Relaxed structures from a DFT study of TaBr5 adsorbed on Si-terminated TaSi2(10-12)

They can include metastable forms and reference structures, such as a clean host or a free molecule. Learned potentials proposed many of the starting structures, and made any amorphous part.

A slab (Br5Si60Ta28), relaxed in rev-vdW-DF2 with the first 45 atoms held:
93
Lattice="14.3049 0 0 -4.6427 10.6756 0 0 0 25" pbc="T T F"
Si 10.787 1.638 6
Si 6.519 2.264 6.038
Si -0.298 5.197 6
Si 9.74 5.822 6.038
Si 2.923 8.755 6
Si -1.344 9.381 6.038
Si 13.721 0.529 6.488
Si 2.636 4.087 6.488
Si 5.857 7.646 6.488
Ta 8.317 0.564 6.88
Si 4.068 1.101 6.86
Ta 11.538 4.123 6.88
Si 7.289 4.66 6.86
Ta 0.454 7.681 6.88
Si 10.509 8.218 6.86
Ta 0.257 3.004 7.31
Ta 3.478 6.563 7.31
Ta 6.698 10.121 7.31
Ta 1.67 0.107 7.74
Ta 4.891 3.665 7.74
Ta 8.112 7.224 7.74
Si 9.069 3.049 7.759
Si -2.015 6.607 7.759
Si 1.205 10.166 7.759
Si 12.182 1.921 8.132
Si 1.098 5.48 8.132
Si 4.319 9.038 8.132
Si 6.761 2.045 8.581
Si 2.493 2.671 8.62
Si 9.981 5.604 8.581
Si 5.714 6.229 8.62
Si -1.103 9.162 8.581
Si 8.935 9.788 8.62
Si 9.695 0.936 9.069
Si -1.389 4.494 9.069
Si 1.831 8.053 9.069
Si 0.042 1.508 9.442
Si 3.263 5.067 9.442
Si 6.483 8.625 9.442
Ta 4.291 0.971 9.461
Ta 7.512 4.53 9.461
Ta 10.733 8.088 9.461
Ta 10.536 3.411 9.891
Ta -0.548 6.97 9.891
Ta 2.672 10.528 9.891
Ta 11.938 0.52 10.296
Ta 0.865 4.075 10.29
Si 8.269 6.997 10.314
Ta 4.094 7.624 10.303
Si -2.794 10.562 10.342
Si 5.071 3.436 10.365
Si 8.175 2.327 10.726
Si 11.396 5.883 10.685
Si 0.311 9.435 10.703
Si 12.775 3.085 11.162
Si 1.677 6.645 11.166
Si 9.131 9.558 11.206
Si 4.901 10.209 11.156
Si 2.663 2.424 11.259
Si 5.918 5.967 11.26
Si 5.696 1.281 11.69
Si 8.876 4.894 11.71
Si -2.216 8.491 11.74
Ta 0.26 1.399 12.019
Ta 3.49 5.009 11.967
Ta 6.721 8.534 11.992
Si 10.412 1.892 12.187
Si -0.71 5.472 12.176
Si 2.55 9.034 12.183
Ta 9.787 7.34 12.386
Ta 3.334 0.214 12.521
Ta 6.541 3.749 12.583
Ta 11.146 4.477 12.834
Ta 0.051 7.978 12.8
Si 12.217 0.279 12.933
Ta 7.923 0.953 12.943
Si 1.055 3.827 12.922
Si 4.329 7.338 12.965
Si 7.446 6.346 13.146
Si 4.035 2.876 13.244
Si -3.84 9.8 13.225
Si 4.935 9.676 13.521
Si 12.794 2.67 13.578
Si 8.993 3.322 13.606
Si 1.633 6.134 13.574
Si -2.187 6.856 13.636
Si 1.025 10.199 13.671
Ta 5.358 1.618 15.089
Br 3.122 0.047 15.248
Br 6.466 4.081 15.297
Br 3.189 3.332 15.515
Br 7.87 1.04 15.632
Br 5.219 1.473 17.612

A slab (Br5Si60Ta28), relaxed in rev-vdW-DF2 with the first 45 atoms held:
93
Lattice="14.3049 0 0 -4.6427 10.6756 0 0 0 25" pbc="T T F"
Si 10.787 1.638 6
Si 6.519 2.264 6.038
Si -0.298 5.197 6
Si 9.74 5.822 6.038
Si 2.923 8.755 6
Si -1.344 9.381 6.038
Si 13.721 0.529 6.488
Si 2.636 4.087 6.488
Si 5.857 7.646 6.488
Ta 8.317 0.564 6.88
Si 4.068 1.101 6.86
Ta 11.538 4.123 6.88
Si 7.289 4.66 6.86
Ta 0.454 7.681 6.88
Si 10.509 8.218 6.86
Ta 0.257 3.004 7.31
Ta 3.478 6.563 7.31
Ta 6.698 10.121 7.31
Ta 1.67 0.107 7.74
Ta 4.891 3.665 7.74
Ta 8.112 7.224 7.74
Si 9.069 3.049 7.759
Si -2.015 6.607 7.759
Si 1.205 10.166 7.759
Si 12.182 1.921 8.132
Si 1.098 5.48 8.132
Si 4.319 9.038 8.132
Si 6.761 2.045 8.581
Si 2.493 2.671 8.62
Si 9.981 5.604 8.581
Si 5.714 6.229 8.62
Si -1.103 9.162 8.581
Si 8.935 9.788 8.62
Si 9.695 0.936 9.069
Si -1.389 4.494 9.069
Si 1.831 8.053 9.069
Si 0.042 1.508 9.442
Si 3.263 5.067 9.442
Si 6.483 8.625 9.442
Ta 4.291 0.971 9.461
Ta 7.512 4.53 9.461
Ta 10.733 8.088 9.461
Ta 10.536 3.411 9.891
Ta -0.548 6.97 9.891
Ta 2.672 10.528 9.891
Ta 11.946 0.528 10.314
Si 5.045 3.443 10.3
Ta 0.86 4.077 10.307
Si 8.277 7.001 10.3
Ta 4.087 7.658 10.321
Si -2.821 10.566 10.297
Si 8.179 2.318 10.729
Si 11.399 5.89 10.714
Si 0.316 9.442 10.694
Si 12.772 3.063 11.133
Si 4.929 10.22 11.146
Si 5.92 6.032 11.247
Si 1.7 6.634 11.164
Si 2.699 2.469 11.252
Si 9.138 9.586 11.251
Si 5.674 1.372 11.709
Si 8.92 4.92 11.723
Si -2.207 8.493 11.686
Ta 0.28 1.4 12.017
Ta 3.518 4.965 12.037
Ta 6.752 8.542 12.009
Si 10.368 1.905 12.152
Si -0.691 5.491 12.206
Si 2.554 9.012 12.203
Ta 3.32 0.243 12.361
Ta 6.536 3.816 12.373
Ta 9.769 7.368 12.373
Ta 0.043 8.012 12.838
Ta 7.95 0.872 12.906
Si 1.154 3.879 12.94
Ta 11.2 4.46 12.893
Si 12.183 0.366 12.974
Si 4.373 7.377 12.952
Si 4.152 2.669 13.232
Si 7.38 6.253 13.212
Si -3.722 9.79 13.225
Si 0.947 10.36 13.515
Si -1.162 2.893 13.629
Si 1.735 6.27 13.582
Si -2.223 6.939 13.596
Si 5.051 9.712 13.613
Si 8.694 3.353 13.666
Ta 10.349 1.955 15.006
Br 7.824 1.153 15.533
Br 10.837 4.567 15.524
Br 5.889 9.889 15.831
Br 13.064 2.066 15.86
Br 10.183 2.085 17.602

A slab (Br5Si60Ta28), relaxed in rev-vdW-DF2 with the first 45 atoms held:
93
Lattice="14.3049 0 0 -4.6427 10.6756 0 0 0 25" pbc="T T F"
Si 10.787 1.638 6
Si 6.519 2.264 6.038
Si -0.298 5.197 6
Si 9.74 5.822 6.038
Si 2.923 8.755 6
Si -1.344 9.381 6.038
Si 13.721 0.529 6.488
Si 2.636 4.087 6.488
Si 5.857 7.646 6.488
Ta 8.317 0.564 6.88
Si 4.068 1.101 6.86
Ta 11.538 4.123 6.88
Si 7.289 4.66 6.86
Ta 0.454 7.681 6.88
Si 10.509 8.218 6.86
Ta 0.257 3.004 7.31
Ta 3.478 6.563 7.31
Ta 6.698 10.121 7.31
Ta 1.67 0.107 7.74
Ta 4.891 3.665 7.74
Ta 8.112 7.224 7.74
Si 9.069 3.049 7.759
Si -2.015 6.607 7.759
Si 1.205 10.166 7.759
Si 12.182 1.921 8.132
Si 1.098 5.48 8.132
Si 4.319 9.038 8.132
Si 6.761 2.045 8.581
Si 2.493 2.671 8.62
Si 9.981 5.604 8.581
Si 5.714 6.229 8.62
Si -1.103 9.162 8.581
Si 8.935 9.788 8.62
Si 9.695 0.936 9.069
Si -1.389 4.494 9.069
Si 1.831 8.053 9.069
Si 0.042 1.508 9.442
Si 3.263 5.067 9.442
Si 6.483 8.625 9.442
Ta 4.291 0.971 9.461
Ta 7.512 4.53 9.461
Ta 10.733 8.088 9.461
Ta 10.536 3.411 9.891
Ta -0.548 6.97 9.891
Ta 2.672 10.528 9.891
Si 5.021 3.427 10.309
Ta 0.856 4.074 10.317
Si 8.254 7.004 10.307
Si -2.811 10.567 10.305
Ta 11.953 0.535 10.425
Ta 4.086 7.685 10.413
Si 8.17 2.33 10.735
Si 11.397 5.885 10.701
Si 0.282 9.443 10.691
Si 9.265 9.57 11.047
Si 5.973 5.989 11.118
Si 2.701 2.45 11.236
Si 12.793 3.164 11.23
Si 1.713 6.667 11.212
Si 4.96 10.292 11.206
Si 5.664 1.36 11.733
Si 8.921 4.931 11.668
Si -2.21 8.469 11.655
Ta 6.756 8.462 11.95
Ta 0.295 1.374 12.029
Ta 3.485 4.932 12.026
Si 10.308 1.9 12.143
Si 2.388 9.036 12.121
Si -0.694 5.498 12.183
Ta 3.309 0.227 12.388
Ta 6.501 3.804 12.366
Ta 9.7 7.409 12.411
Ta 11.142 4.533 12.895
Ta 0.01 8.027 12.859
Ta 7.927 0.935 12.977
Si 1.155 3.753 12.974
Si 4.111 2.649 13.247
Si 4.855 6.826 13.188
Si 8.291 10.098 13.209
Si 12.489 2.024 13.34
Si 7.311 6.223 13.254
Si 4.497 9.124 13.252
Si -3.588 9.754 13.326
Si 1.549 6.096 13.587
Si -2.285 6.964 13.585
Si 0.927 10.394 13.585
Si 8.664 3.472 13.682
Ta 10.499 2.174 14.962
Br 12.097 4.281 15.345
Br 6.981 10.387 15.342
Br 8.341 0.662 15.571
Br 8.65 4.204 15.964
Br 10.869 2.038 17.518

A slab (Br5Si60Ta28), relaxed in rev-vdW-DF2 with the first 45 atoms held:
93
Lattice="14.3049 0 0 -4.6427 10.6756 0 0 0 25" pbc="T T F"
Si 10.787 1.638 6
Si 6.519 2.264 6.038
Si -0.298 5.197 6
Si 9.74 5.822 6.038
Si 2.923 8.755 6
Si -1.344 9.381 6.038
Si 13.721 0.529 6.488
Si 2.636 4.087 6.488
Si 5.857 7.646 6.488
Ta 8.317 0.564 6.88
Si 4.068 1.101 6.86
Ta 11.538 4.123 6.88
Si 7.289 4.66 6.86
Ta 0.454 7.681 6.88
Si 10.509 8.218 6.86
Ta 0.257 3.004 7.31
Ta 3.478 6.563 7.31
Ta 6.698 10.121 7.31
Ta 1.67 0.107 7.74
Ta 4.891 3.665 7.74
Ta 8.112 7.224 7.74
Si 9.069 3.049 7.759
Si -2.015 6.607 7.759
Si 1.205 10.166 7.759
Si 12.182 1.921 8.132
Si 1.098 5.48 8.132
Si 4.319 9.038 8.132
Si 6.761 2.045 8.581
Si 2.493 2.671 8.62
Si 9.981 5.604 8.581
Si 5.714 6.229 8.62
Si -1.103 9.162 8.581
Si 8.935 9.788 8.62
Si 9.695 0.936 9.069
Si -1.389 4.494 9.069
Si 1.831 8.053 9.069
Si 0.042 1.508 9.442
Si 3.263 5.067 9.442
Si 6.483 8.625 9.442
Ta 4.291 0.971 9.461
Ta 7.512 4.53 9.461
Ta 10.733 8.088 9.461
Ta 10.536 3.411 9.891
Ta -0.548 6.97 9.891
Ta 2.672 10.528 9.891
Ta 11.938 0.522 10.291
Si 5.059 3.439 10.316
Ta 0.868 4.096 10.317
Si 8.261 7.004 10.285
Ta 4.083 7.633 10.3
Si -2.826 10.552 10.335
Si 8.182 2.332 10.703
Si 11.392 5.878 10.693
Si 0.326 9.434 10.74
Si 1.703 6.652 11.121
Si 4.92 10.191 11.146
Si 2.673 2.454 11.248
Si 12.766 3.074 11.174
Si 9.123 9.586 11.24
Si 5.939 6.029 11.252
Si -2.131 8.426 11.61
Si 8.89 4.926 11.69
Si 5.676 1.318 11.752
Ta 0.276 1.391 11.998
Ta 3.534 4.992 11.968
Ta 6.745 8.521 12.015
Si 10.392 1.934 12.202
Si -0.766 5.507 12.243
Si 2.546 9.05 12.233
Ta 9.743 7.359 12.333
Ta 6.577 3.8 12.373
Ta 3.261 0.24 12.488
Ta 11.131 4.481 12.837
Si 12.203 0.278 12.936
Ta 7.949 0.923 12.872
Si 4.362 7.408 12.94
Ta 0.077 7.928 12.925
Si 0.976 3.742 12.951
Si 4.243 2.822 13.11
Si 7.396 6.223 13.229
Si -3.638 9.777 13.293
Si 1.697 5.976 13.449
Si 5.029 9.82 13.541
Si 12.736 2.633 13.594
Si 8.89 3.376 13.627
Si -2.394 7.119 13.675
Si 0.888 10.276 13.654
Br 3.042 1.671 14.941
Ta -1.272 9.388 14.975
Br 6.803 0.782 15.318
Br 0.027 7.247 15.683
Br -3.854 9.842 15.75
Br -0.654 10.069 17.346
